Relaxed structures from a DFT study of gaseous SF; name: sulfur monofluoride

They can include metastable forms and fragments. An ion may have rearranged or come apart. Learned potentials proposed many of the starting structures.

The neutral form of SF (1 F and 1 S atoms, doublet), relaxed in ωB97X-D3(BJ):
2
pbc="F F F"
S 0.063 -0.096 -0.79
F -0.063 0.096 0.79

The cation of SF (1 F and 1 S atoms, charge +1, triplet), relaxed in ωB97X-D3(BJ):
2
pbc="F F F"
S 0.079 -0.093 -0.743
F -0.079 0.093 0.743

The anion of SF (1 F and 1 S atoms, charge -1, singlet), relaxed in ωB97X-D3(BJ):
2
pbc="F F F"
S 0.084 -0.122 -0.846
F -0.084 0.122 0.846
